HfZr5C2P2 (Amm2)

This crystal was derived from Sc3CP (Cmcm; itself a constructed crystal) by replacing Sc by Zr, then replacing 16.7% of the Zr by Hf in an ordered pattern.

How was it computed?
Structure relaxed by r2SCAN in our DFT code. Also run on that structure: the hybrid HSE06 (our DFT code). Relaxed separately: PBEsol (our DFT code).

Computing times, on virtual CPUs of a shared AMD EPYC server
Method | k-points | One run
r2SCAN (our DFT code) | 9×9×4 | 2.5 min on 1 CPU
r2SCAN (VASP) | 9×9×4 | not given
PBEsol (our DFT code) | 9×9×4 | 77 s on 1 CPU
HSE06 (our DFT code) | 9×9×4 | 2.2 min on 8 CPUs
HSEsol (our DFT code) | 9×9×4 | 1.9 min on 8 CPUs
One run is the wall time to compute the 10-atom cell from scratch, at fixed geometry with those k-points, plus any analysis of its bands, orbitals and charges, which differs between methods.

The formation energy's elemental references include diamond-cubic C and orthorhombic P. HSE06 tends to make a metal's bands too wide and its moments too large, so a GGA is often nearer to measurement. The density of states is a broadened average over interpolated bands, and can be 20% or more from the value at the Fermi level itself.

Where are the atoms?
The crystal is orthorhombic (Amm2). Its primitive cell in POSCAR format:
HfZr5C2P2
1.0
1.7344 -5.5268 0
1.7344 5.5268 0
0 0 8.6232
C P Hf Zr
2 2 1 5
Direct
0.9996 0.0004 0.0024
0.9996 0.0004 0.4976
0.2566 0.7434 0.25
0.7463 0.2537 0.75
0.9346 0.0654 0.25
0.0647 0.9353 0.75
0.6325 0.3675 0.0591
0.3668 0.6332 0.9429
0.3668 0.6332 0.5571
0.6325 0.3675 0.4409

What is known of its stability?
At 0 K, the machine-learned potential PET-OMAD-S finds no imaginary vibration in a supercell of 80 atoms. Its r2SCAN energy of mixing from Zr3CP and Hf3CP in the Cmcm structure is −6 meV/atom.

What does the calculation predict?
Property | Method and value
Formation energy (eV/atom) | r2SCAN gives −1.205, PBEsol gives −1.151
Volume per atom (Å³) | r2SCAN gives 16.53, PBEsol gives 16.07
Density of states within 0.4 eV of E_F (states/eV per atom) | r2SCAN gives 0.41, HSE06 gives 0.34, PBEsol gives 0.45

It has no band gap in r2SCAN, and the states at the Fermi level are mainly Zr d. It has none in HSE06 or HSEsol either.